Relaxed structures from a DFT study of gaseous NbF4Cl; name: chlorotetrafluoroniobium

They can include metastable forms and fragments. An ion may have rearranged or come apart. Learned potentials proposed many of the starting structures.

The cation of NbF4Cl (1 Cl, 4 F and 1 Nb atoms, charge +1, doublet), relaxed in ωB97X-D3(BJ):
6
pbc="F F F"
Nb 0.015 -0.324 0.105
F -1.517 0.328 0.798
F 0.074 -0.587 -1.671
F -0.03 -2.007 0.712
F 1.549 0.279 0.82
Cl -0.092 2.311 -0.764

The anion of NbF4Cl (1 Cl, 4 F and 1 Nb atoms, charge -1, doublet), relaxed in ωB97X-D3(BJ):
6
pbc="F F F"
Nb 0.008 -0.065 0.058
F -1.05 -0.16 1.611
F -0.401 -0.835 -1.636
F 0.873 -1.735 0.619
F 1.71 0.774 -0.113
Cl -1.141 2.022 -0.539
